Relaxed structures from a DFT study of SiMe4 adsorbed on hydroxylated rutile SnO2(110), with 4.7 terminal OH and 4.7 bridging OH per nm²

They can include metastable forms and reference structures, such as a clean host or a free molecule. Learned potentials proposed many of the starting structures, and made any amorphous part.

A slab (C4H36O108SiSn48), relaxed in r2SCAN+rVV10 with the first 90 atoms held:
197
Lattice="11.7086 0 0 4.0184 10.9974 0 0 0 36" pbc="T T F"
H 0.828 0.143 5.003
H 3.453 1.976 5.006
H 6.062 3.806 5
H 8.692 5.643 5.003
H 11.317 7.475 5.007
H 13.927 9.304 5.001
O 2.922 1.295 5.444
O 5.537 3.125 5.444
O 8.164 4.962 5.444
O 10.786 6.794 5.445
O 13.402 8.622 5.445
O 4.319 10.459 5.444
H 6.565 1.755 5.693
H 9.187 3.588 5.692
H 11.807 5.422 5.694
H 2.718 7.256 5.695
H 5.341 9.089 5.694
H 7.963 10.921 5.693
O 7.095 1.01 6.107
O 9.716 2.843 6.107
O 12.337 4.676 6.109
O 3.249 6.51 6.108
O 5.871 8.343 6.108
O 8.492 10.176 6.108
O 9.669 0.12 7.24
O 12.29 1.953 7.241
O 3.202 3.786 7.242
O 5.824 5.619 7.24
O 8.445 7.452 7.241
O 11.066 9.284 7.242
Sn 2.659 1.777 7.392
Sn 5.279 3.61 7.392
Sn 7.901 5.443 7.391
Sn 10.522 7.275 7.392
Sn 13.143 9.109 7.392
Sn 4.056 10.942 7.392
Sn 8.5 1.793 7.465
Sn 11.122 3.626 7.466
Sn 2.034 5.459 7.466
Sn 4.655 7.292 7.465
Sn 7.277 9.125 7.465
Sn 9.898 10.958 7.466
O 4.719 1.633 7.638
O 7.339 3.466 7.635
O 9.961 5.299 7.638
O 12.582 7.132 7.638
O 3.494 8.965 7.635
O 6.116 10.798 7.637
O 7.262 0.776 8.745
O 9.883 2.609 8.745
O 12.504 4.442 8.746
O 3.417 6.274 8.745
O 6.038 8.107 8.745
O 8.659 9.94 8.746
O 11.658 0.071 9.449
O 2.571 1.904 9.449
O 5.192 3.738 9.449
O 7.813 5.571 9.449
O 10.434 7.403 9.45
O 13.056 9.236 9.45
Sn 1.314 0.911 10.747
O 5.114 1.058 10.712
Sn 3.936 2.744 10.747
O 7.735 2.891 10.712
Sn 6.556 4.577 10.747
O 10.356 4.724 10.713
Sn 9.178 6.41 10.747
O 12.977 6.557 10.713
Sn 11.799 8.243 10.747
O 3.89 8.39 10.713
Sn 14.42 10.076 10.748
O 6.511 10.223 10.714
Sn 7.173 0.904 10.802
Sn 9.794 2.737 10.802
Sn 12.415 4.57 10.802
Sn 3.328 6.403 10.802
Sn 5.949 8.236 10.802
Sn 8.57 10.069 10.803
O 9.226 0.759 10.857
O 11.847 2.592 10.857
O 2.76 4.425 10.857
O 5.381 6.258 10.858
O 8.002 8.091 10.858
O 10.623 9.924 10.857
O 2.657 1.782 12.054
O 5.278 3.615 12.054
O 7.899 5.448 12.054
O 10.52 7.28 12.055
O 13.141 9.114 12.055
O 4.054 10.947 12.054
O 7.122 0.977 12.848
O 9.745 2.809 12.848
O 12.365 4.641 12.849
O 3.278 6.475 12.848
O 5.898 8.307 12.848
O 8.52 10.142 12.848
O 9.641 0.164 14.044
O 12.263 1.999 14.044
O 3.176 3.831 14.043
O 5.796 5.664 14.044
O 8.418 7.497 14.044
O 11.039 9.33 14.043
Sn 11.694 0.02 14.099
Sn 2.607 1.853 14.099
Sn 5.229 3.686 14.1
Sn 7.85 5.519 14.1
Sn 10.471 7.352 14.101
Sn 13.091 9.184 14.102
Sn 5.846 0.014 14.155
O 4.666 1.699 14.191
Sn 8.466 1.846 14.154
O 7.287 3.532 14.191
Sn 11.087 3.68 14.157
O 9.909 5.365 14.19
Sn 13.708 5.511 14.154
O 12.53 7.197 14.192
Sn 4.62 7.345 14.156
O 3.442 9.03 14.189
Sn 7.242 9.178 14.152
O 6.063 10.864 14.191
O 5.989 8.183 15.45
O 7.21 0.852 15.454
O 9.832 2.68 15.451
O 12.455 4.519 15.456
O 3.364 6.346 15.454
O 8.609 10.014 15.45
O 11.603 0.149 16.153
O 2.519 1.984 16.155
O 5.14 3.812 16.156
O 7.761 5.645 16.155
O 10.386 7.478 16.158
O 13 9.31 16.159
O 10.3 4.784 17.249
O 3.838 8.455 17.245
O 5.062 1.12 17.264
O 7.684 2.953 17.269
O 12.932 6.62 17.285
O 6.461 10.287 17.261
Sn 1.28 0.96 17.43
Sn 3.903 2.794 17.433
Sn 6.524 4.627 17.436
Sn 9.145 6.459 17.435
Sn 11.765 8.291 17.444
Sn 14.387 10.125 17.435
Sn 7.122 0.977 17.513
Sn 9.744 2.809 17.508
Sn 12.362 4.645 17.515
Sn 3.281 6.478 17.512
Sn 5.897 8.31 17.507
Sn 8.521 10.139 17.505
O 9.199 0.802 17.665
O 11.822 2.633 17.661
O 2.734 4.469 17.682
O 5.359 6.299 17.651
O 7.974 8.133 17.661
O 10.597 9.965 17.665
O 2.689 1.74 18.791
O 5.306 3.576 18.796
O 7.929 5.409 18.794
O 10.548 7.237 18.795
O 13.172 9.078 18.798
O 4.087 10.907 18.79
H 3.218 0.986 19.194
H 5.836 2.83 19.21
H 8.459 4.664 19.207
H 11.075 6.48 19.203
H 13.704 8.339 19.218
H 4.62 10.159 19.2
O 6.855 1.46 19.461
O 9.494 3.302 19.456
O 12.045 5.107 19.455
O 3.089 7.017 19.452
O 5.62 8.786 19.453
O 8.258 10.626 19.452
H 6.325 0.779 19.901
H 8.994 2.612 19.914
H 11.496 4.42 19.863
H 5.041 8.12 19.856
H 7.739 9.947 19.905
H 2.742 6.3 20.002
H 3.019 4.251 20.535
H 0.81 2.175 20.609
H 3.908 1.406 21.321
C 2.852 4.469 21.593
C 12.405 2.308 21.687
H 2.08 5.241 21.669
H 11.59 3.019 21.852
H 3.781 4.861 22.013
H 12.088 1.349 22.106
C 3.63 1.617 22.356
Si 2.284 2.915 22.474
H 3.317 0.673 22.81
H 4.532 1.949 22.876
C 1.967 3.303 24.28
H 12.904 4.068 24.391
H 1.632 2.415 24.822
H 2.871 3.669 24.773

A slab (C4H36O108SiSn48), relaxed in r2SCAN+rVV10 with the first 90 atoms held:
197
Lattice="11.7086 0 0 4.0184 10.9974 0 0 0 36" pbc="T T F"
H 0.828 0.143 5.003
H 3.453 1.976 5.006
H 6.062 3.806 5
H 8.692 5.643 5.003
H 11.317 7.475 5.007
H 13.927 9.304 5.001
O 2.922 1.295 5.444
O 5.537 3.125 5.444
O 8.164 4.962 5.444
O 10.786 6.794 5.445
O 13.402 8.622 5.445
O 4.319 10.459 5.444
H 6.565 1.755 5.693
H 9.187 3.588 5.692
H 11.807 5.422 5.694
H 2.718 7.256 5.695
H 5.341 9.089 5.694
H 7.963 10.921 5.693
O 7.095 1.01 6.107
O 9.716 2.843 6.107
O 12.337 4.676 6.109
O 3.249 6.51 6.108
O 5.871 8.343 6.108
O 8.492 10.176 6.108
O 9.669 0.12 7.24
O 12.29 1.953 7.241
O 3.202 3.786 7.242
O 5.824 5.619 7.24
O 8.445 7.452 7.241
O 11.066 9.284 7.242
Sn 2.659 1.777 7.392
Sn 5.279 3.61 7.392
Sn 7.901 5.443 7.391
Sn 10.522 7.275 7.392
Sn 13.143 9.109 7.392
Sn 4.056 10.942 7.392
Sn 8.5 1.793 7.465
Sn 11.122 3.626 7.466
Sn 2.034 5.459 7.466
Sn 4.655 7.292 7.465
Sn 7.277 9.125 7.465
Sn 9.898 10.958 7.466
O 4.719 1.633 7.638
O 7.339 3.466 7.635
O 9.961 5.299 7.638
O 12.582 7.132 7.638
O 3.494 8.965 7.635
O 6.116 10.798 7.637
O 7.262 0.776 8.745
O 9.883 2.609 8.745
O 12.504 4.442 8.746
O 3.417 6.274 8.745
O 6.038 8.107 8.745
O 8.659 9.94 8.746
O 11.658 0.071 9.449
O 2.571 1.904 9.449
O 5.192 3.738 9.449
O 7.813 5.571 9.449
O 10.434 7.403 9.45
O 13.056 9.236 9.45
Sn 1.314 0.911 10.747
O 5.114 1.058 10.712
Sn 3.936 2.744 10.747
O 7.735 2.891 10.712
Sn 6.556 4.577 10.747
O 10.356 4.724 10.713
Sn 9.178 6.41 10.747
O 12.977 6.557 10.713
Sn 11.799 8.243 10.747
O 3.89 8.39 10.713
Sn 14.42 10.076 10.748
O 6.511 10.223 10.714
Sn 7.173 0.904 10.802
Sn 9.794 2.737 10.802
Sn 12.415 4.57 10.802
Sn 3.328 6.403 10.802
Sn 5.949 8.236 10.802
Sn 8.57 10.069 10.803
O 9.226 0.759 10.857
O 11.847 2.592 10.857
O 2.76 4.425 10.857
O 5.381 6.258 10.858
O 8.002 8.091 10.858
O 10.623 9.924 10.857
O 2.657 1.782 12.054
O 5.278 3.615 12.054
O 7.899 5.448 12.054
O 10.52 7.28 12.055
O 13.141 9.114 12.055
O 4.054 10.947 12.054
O 7.123 0.976 12.849
O 9.744 2.809 12.848
O 12.364 4.641 12.847
O 3.278 6.476 12.847
O 5.899 8.308 12.848
O 8.521 10.141 12.849
O 9.642 0.165 14.043
O 12.262 1.998 14.044
O 3.176 3.831 14.044
O 5.797 5.664 14.043
O 8.417 7.496 14.044
O 11.039 9.33 14.045
Sn 11.695 0.02 14.1
Sn 2.607 1.853 14.1
Sn 5.229 3.686 14.101
Sn 7.849 5.518 14.101
Sn 10.47 7.352 14.099
Sn 13.092 9.185 14.099
Sn 5.845 0.014 14.158
O 4.667 1.699 14.189
Sn 8.466 1.845 14.154
O 7.288 3.531 14.192
Sn 11.086 3.679 14.157
O 9.908 5.364 14.189
Sn 13.708 5.512 14.152
O 12.53 7.198 14.191
Sn 4.622 7.345 14.154
O 3.442 9.03 14.191
Sn 7.242 9.177 14.154
O 6.064 10.863 14.191
O 12.455 4.516 15.45
O 3.366 6.348 15.45
O 7.213 0.853 15.457
O 9.83 2.68 15.454
O 5.986 8.183 15.454
O 8.608 10.012 15.452
O 11.606 0.146 16.157
O 2.519 1.979 16.155
O 5.144 3.812 16.157
O 7.758 5.644 16.159
O 10.379 7.481 16.153
O 13.004 9.315 16.155
O 5.058 1.118 17.249
O 10.305 4.789 17.244
O 7.69 2.954 17.287
O 12.928 6.621 17.261
O 3.838 8.451 17.265
O 6.46 10.284 17.27
Sn 1.282 0.961 17.436
Sn 3.903 2.793 17.434
Sn 6.523 4.625 17.444
Sn 9.144 6.459 17.435
Sn 11.765 8.291 17.43
Sn 14.388 10.126 17.434
Sn 7.12 0.978 17.516
Sn 9.748 2.813 17.512
Sn 12.364 4.644 17.506
Sn 3.279 6.473 17.505
Sn 5.898 8.308 17.513
Sn 8.521 10.14 17.508
O 9.2 0.804 17.683
O 11.825 2.633 17.651
O 2.732 4.467 17.661
O 5.354 6.299 17.665
O 7.976 8.133 17.665
O 10.598 9.964 17.661
O 2.687 1.743 18.794
O 5.306 3.571 18.795
O 7.93 5.412 18.798
O 10.553 7.241 18.79
O 13.174 9.071 18.791
O 4.082 10.908 18.796
H 3.217 0.998 19.208
H 5.832 2.814 19.204
H 8.462 4.673 19.218
H 11.086 6.493 19.2
H 13.703 8.317 19.194
H 4.613 10.161 19.21
O 6.801 1.439 19.456
O 9.556 3.354 19.452
O 12.086 5.12 19.453
O 3.015 6.959 19.452
O 5.632 8.791 19.461
O 8.272 10.632 19.457
H 6.249 0.753 19.861
H 11.506 4.455 19.855
H 2.496 6.28 19.904
H 5.103 8.111 19.903
H 7.77 9.943 19.915
H 9.211 2.637 20.004
H 9.481 0.601 20.53
H 11.334 9.481 20.636
H 14.454 8.779 21.291
C 9.324 0.819 21.591
H 8.537 1.574 21.674
C 11.233 9.613 21.716
H 10.409 10.31 21.891
H 10.251 1.23 21.997
H 10.938 8.649 22.14
C 14.193 8.983 22.332
Si 12.821 10.249 22.479
H 13.914 8.031 22.791
H 15.098 9.336 22.833
C 12.528 10.625 24.29
H 7.724 0.375 24.419
H 9.414 0.011 24.768
H 12.222 9.729 24.836

A slab (C4H36O108SiSn48), relaxed in r2SCAN+rVV10 with the first 90 atoms held:
197
Lattice="11.7086 0 0 4.0184 10.9974 0 0 0 36" pbc="T T F"
H 0.828 0.143 5.003
H 3.453 1.976 5.006
H 6.062 3.806 5
H 8.692 5.643 5.003
H 11.317 7.475 5.007
H 13.927 9.304 5.001
O 2.922 1.295 5.444
O 5.537 3.125 5.444
O 8.164 4.962 5.444
O 10.786 6.794 5.445
O 13.402 8.622 5.445
O 4.319 10.459 5.444
H 6.565 1.755 5.693
H 9.187 3.588 5.692
H 11.807 5.422 5.694
H 2.718 7.256 5.695
H 5.341 9.089 5.694
H 7.963 10.921 5.693
O 7.095 1.01 6.107
O 9.716 2.843 6.107
O 12.337 4.676 6.109
O 3.249 6.51 6.108
O 5.871 8.343 6.108
O 8.492 10.176 6.108
O 9.669 0.12 7.24
O 12.29 1.953 7.241
O 3.202 3.786 7.242
O 5.824 5.619 7.24
O 8.445 7.452 7.241
O 11.066 9.284 7.242
Sn 2.659 1.777 7.392
Sn 5.279 3.61 7.392
Sn 7.901 5.443 7.391
Sn 10.522 7.275 7.392
Sn 13.143 9.109 7.392
Sn 4.056 10.942 7.392
Sn 8.5 1.793 7.465
Sn 11.122 3.626 7.466
Sn 2.034 5.459 7.466
Sn 4.655 7.292 7.465
Sn 7.277 9.125 7.465
Sn 9.898 10.958 7.466
O 4.719 1.633 7.638
O 7.339 3.466 7.635
O 9.961 5.299 7.638
O 12.582 7.132 7.638
O 3.494 8.965 7.635
O 6.116 10.798 7.637
O 7.262 0.776 8.745
O 9.883 2.609 8.745
O 12.504 4.442 8.746
O 3.417 6.274 8.745
O 6.038 8.107 8.745
O 8.659 9.94 8.746
O 11.658 0.071 9.449
O 2.571 1.904 9.449
O 5.192 3.738 9.449
O 7.813 5.571 9.449
O 10.434 7.403 9.45
O 13.056 9.236 9.45
Sn 1.314 0.911 10.747
O 5.114 1.058 10.712
Sn 3.936 2.744 10.747
O 7.735 2.891 10.712
Sn 6.556 4.577 10.747
O 10.356 4.724 10.713
Sn 9.178 6.41 10.747
O 12.977 6.557 10.713
Sn 11.799 8.243 10.747
O 3.89 8.39 10.713
Sn 14.42 10.076 10.748
O 6.511 10.223 10.714
Sn 7.173 0.904 10.802
Sn 9.794 2.737 10.802
Sn 12.415 4.57 10.802
Sn 3.328 6.403 10.802
Sn 5.949 8.236 10.802
Sn 8.57 10.069 10.803
O 9.226 0.759 10.857
O 11.847 2.592 10.857
O 2.76 4.425 10.857
O 5.381 6.258 10.858
O 8.002 8.091 10.858
O 10.623 9.924 10.857
O 2.657 1.782 12.054
O 5.278 3.615 12.054
O 7.899 5.448 12.054
O 10.52 7.28 12.055
O 13.141 9.114 12.055
O 4.054 10.947 12.054
O 7.122 0.977 12.847
O 9.743 2.809 12.847
O 12.366 4.642 12.848
O 3.278 6.475 12.848
O 5.899 8.308 12.849
O 8.519 10.141 12.848
O 9.642 0.165 14.044
O 12.263 1.998 14.044
O 3.175 3.831 14.044
O 5.796 5.664 14.044
O 8.418 7.497 14.044
O 11.039 9.329 14.044
Sn 11.695 0.02 14.101
Sn 2.607 1.853 14.1
Sn 5.228 3.686 14.099
Sn 7.85 5.519 14.098
Sn 10.471 7.351 14.1
Sn 13.092 9.184 14.101
Sn 5.844 0.013 14.154
O 4.666 1.699 14.191
Sn 8.466 1.846 14.154
O 7.287 3.532 14.19
Sn 11.087 3.679 14.154
O 9.909 5.365 14.19
Sn 13.709 5.512 14.155
O 12.53 7.197 14.19
Sn 4.621 7.345 14.156
O 3.442 9.031 14.191
Sn 7.242 9.178 14.156
O 6.063 10.864 14.191
O 7.21 0.85 15.45
O 9.833 2.682 15.451
O 12.454 4.514 15.451
O 3.366 6.348 15.454
O 5.986 8.182 15.454
O 8.607 10.017 15.453
O 11.607 0.147 16.158
O 2.518 1.98 16.158
O 5.137 3.814 16.155
O 7.761 5.649 16.153
O 10.383 7.479 16.155
O 13.004 9.31 16.157
O 5.064 1.122 17.27
O 7.683 2.953 17.255
O 10.303 4.785 17.259
O 12.925 6.619 17.26
O 3.841 8.453 17.268
O 6.459 10.286 17.265
Sn 1.281 0.961 17.44
Sn 3.902 2.793 17.435
Sn 6.525 4.627 17.429
Sn 9.145 6.46 17.435
Sn 11.765 8.293 17.437
Sn 14.387 10.124 17.438
Sn 7.125 0.975 17.506
Sn 9.743 2.81 17.508
Sn 12.363 4.644 17.507
Sn 3.275 6.477 17.512
Sn 5.9 8.308 17.512
Sn 8.52 10.142 17.512
O 9.202 0.801 17.657
O 11.821 2.635 17.666
O 2.733 4.467 17.673
O 5.354 6.298 17.668
O 7.977 8.133 17.658
O 10.597 9.967 17.663
O 2.689 1.745 18.799
O 5.312 3.576 18.788
O 7.929 5.408 18.79
O 10.549 7.243 18.793
O 13.171 9.074 18.794
O 4.084 10.906 18.798
H 3.219 0.995 19.207
H 5.85 2.835 19.203
H 8.459 4.66 19.203
H 11.079 6.492 19.203
H 13.702 8.325 19.206
H 4.612 10.161 19.213
O 12.089 5.14 19.448
O 6.888 1.475 19.452
O 9.469 3.287 19.456
O 3.007 6.967 19.457
O 5.659 8.795 19.461
O 8.253 10.627 19.459
H 6.37 0.805 19.922
H 8.921 2.61 19.879
H 11.585 4.453 19.907
H 2.498 6.281 19.912
H 5.184 8.091 19.927
H 7.715 9.949 19.893
H 5.327 5.569 20.483
H 2.565 4.237 20.854
H 4.716 2.279 21.117
C 5.467 5.636 21.563
H 6.535 5.532 21.771
C 2.661 4.473 21.918
H 5.165 6.639 21.88
H 6.136 2.528 22.14
C 5.046 2.609 22.105
H 2.247 5.471 22.085
H 2.028 3.764 22.458
Si 4.447 4.35 22.467
H 4.636 1.903 22.832
C 4.574 4.67 24.309
H 4.22 5.672 24.562
H 5.607 4.589 24.654
H 3.978 3.954 24.879

A slab (C4H36O108SiSn48), relaxed in r2SCAN+rVV10 with the first 90 atoms held:
197
Lattice="11.7086 0 0 4.0184 10.9974 0 0 0 36" pbc="T T F"
H 0.828 0.143 5.003
H 3.453 1.976 5.006
H 6.062 3.806 5
H 8.692 5.643 5.003
H 11.317 7.475 5.007
H 13.927 9.304 5.001
O 2.922 1.295 5.444
O 5.537 3.125 5.444
O 8.164 4.962 5.444
O 10.786 6.794 5.445
O 13.402 8.622 5.445
O 4.319 10.459 5.444
H 6.565 1.755 5.693
H 9.187 3.588 5.692
H 11.807 5.422 5.694
H 2.718 7.256 5.695
H 5.341 9.089 5.694
H 7.963 10.921 5.693
O 7.095 1.01 6.107
O 9.716 2.843 6.107
O 12.337 4.676 6.109
O 3.249 6.51 6.108
O 5.871 8.343 6.108
O 8.492 10.176 6.108
O 9.669 0.12 7.24
O 12.29 1.953 7.241
O 3.202 3.786 7.242
O 5.824 5.619 7.24
O 8.445 7.452 7.241
O 11.066 9.284 7.242
Sn 2.659 1.777 7.392
Sn 5.279 3.61 7.392
Sn 7.901 5.443 7.391
Sn 10.522 7.275 7.392
Sn 13.143 9.109 7.392
Sn 4.056 10.942 7.392
Sn 8.5 1.793 7.465
Sn 11.122 3.626 7.466
Sn 2.034 5.459 7.466
Sn 4.655 7.292 7.465
Sn 7.277 9.125 7.465
Sn 9.898 10.958 7.466
O 4.719 1.633 7.638
O 7.339 3.466 7.635
O 9.961 5.299 7.638
O 12.582 7.132 7.638
O 3.494 8.965 7.635
O 6.116 10.798 7.637
O 7.262 0.776 8.745
O 9.883 2.609 8.745
O 12.504 4.442 8.746
O 3.417 6.274 8.745
O 6.038 8.107 8.745
O 8.659 9.94 8.746
O 11.658 0.071 9.449
O 2.571 1.904 9.449
O 5.192 3.738 9.449
O 7.813 5.571 9.449
O 10.434 7.403 9.45
O 13.056 9.236 9.45
Sn 1.314 0.911 10.747
O 5.114 1.058 10.712
Sn 3.936 2.744 10.747
O 7.735 2.891 10.712
Sn 6.556 4.577 10.747
O 10.356 4.724 10.713
Sn 9.178 6.41 10.747
O 12.977 6.557 10.713
Sn 11.799 8.243 10.747
O 3.89 8.39 10.713
Sn 14.42 10.076 10.748
O 6.511 10.223 10.714
Sn 7.173 0.904 10.802
Sn 9.794 2.737 10.802
Sn 12.415 4.57 10.802
Sn 3.328 6.403 10.802
Sn 5.949 8.236 10.802
Sn 8.57 10.069 10.803
O 9.226 0.759 10.857
O 11.847 2.592 10.857
O 2.76 4.425 10.857
O 5.381 6.258 10.858
O 8.002 8.091 10.858
O 10.623 9.924 10.857
O 2.657 1.782 12.054
O 5.278 3.615 12.054
O 7.899 5.448 12.054
O 10.52 7.28 12.055
O 13.141 9.114 12.055
O 4.054 10.947 12.054
O 7.123 0.977 12.848
O 9.744 2.809 12.848
O 12.365 4.642 12.848
O 3.277 6.475 12.848
O 5.898 8.309 12.848
O 8.52 10.141 12.848
O 9.641 0.165 14.044
O 12.262 1.998 14.043
O 3.176 3.832 14.043
O 5.796 5.664 14.043
O 8.417 7.497 14.045
O 11.039 9.33 14.044
Sn 11.694 0.02 14.099
Sn 2.607 1.854 14.099
Sn 5.228 3.686 14.1
Sn 7.849 5.519 14.1
Sn 10.47 7.352 14.101
Sn 13.091 9.184 14.1
Sn 5.845 0.013 14.154
O 4.666 1.699 14.19
Sn 8.466 1.847 14.154
O 7.287 3.532 14.19
Sn 11.087 3.68 14.156
O 9.908 5.365 14.191
Sn 13.708 5.512 14.156
O 12.529 7.198 14.191
Sn 4.62 7.345 14.154
O 3.442 9.031 14.191
Sn 7.241 9.178 14.155
O 6.063 10.864 14.19
O 7.212 0.85 15.451
O 9.832 2.683 15.453
O 12.453 4.516 15.454
O 3.365 6.351 15.453
O 5.986 8.182 15.452
O 8.608 10.015 15.451
O 11.604 0.149 16.154
O 2.518 1.983 16.154
O 5.141 3.813 16.156
O 7.762 5.645 16.157
O 10.383 7.479 16.158
O 13.002 9.312 16.158
O 5.061 1.12 17.259
O 7.683 2.953 17.263
O 10.307 4.787 17.266
O 12.925 6.621 17.265
O 3.84 8.453 17.267
O 6.459 10.286 17.259
Sn 1.282 0.962 17.431
Sn 3.903 2.795 17.435
Sn 6.523 4.628 17.437
Sn 9.144 6.459 17.437
Sn 11.765 8.293 17.44
Sn 14.387 10.126 17.433
Sn 7.121 0.977 17.507
Sn 9.741 2.812 17.51
Sn 12.366 4.642 17.512
Sn 3.277 6.476 17.51
Sn 5.9 8.308 17.509
Sn 8.519 10.142 17.508
O 9.199 0.802 17.67
O 11.819 2.633 17.667
O 2.735 4.468 17.658
O 5.354 6.301 17.662
O 7.977 8.133 17.66
O 10.596 9.966 17.665
O 2.687 1.744 18.79
O 5.307 3.578 18.794
O 7.928 5.41 18.794
O 10.55 7.24 18.797
O 13.173 9.078 18.798
O 4.088 10.906 18.787
H 3.216 0.997 19.204
H 5.837 2.829 19.205
H 8.459 4.662 19.206
H 11.079 6.494 19.212
H 13.704 8.327 19.206
H 4.624 10.164 19.203
O 6.849 1.464 19.45
O 9.478 3.305 19.455
O 12.121 5.128 19.461
O 3.013 6.962 19.457
O 5.653 8.803 19.455
O 8.251 10.622 19.457
H 6.33 0.783 19.901
H 8.97 2.622 19.917
H 11.642 4.426 19.924
H 2.479 6.283 19.895
H 5.121 8.137 19.914
H 7.71 9.943 19.886
H 11.698 1.93 20.477
H 8.88 0.707 21.046
H 15.022 9.677 21.055
C 11.94 1.937 21.542
H 1.3 1.732 21.646
H 11.762 2.948 21.922
C 9.089 0.968 22.088
H 4.744 9.773 22.087
C 3.664 9.936 22.056
H 8.784 2.006 22.247
Si 10.898 0.705 22.495
H 8.445 0.34 22.709
H 14.909 9.233 22.753
C 11.184 0.968 24.328
H 0.527 0.823 24.586
H 10.908 1.98 24.632
H 10.597 0.269 24.928
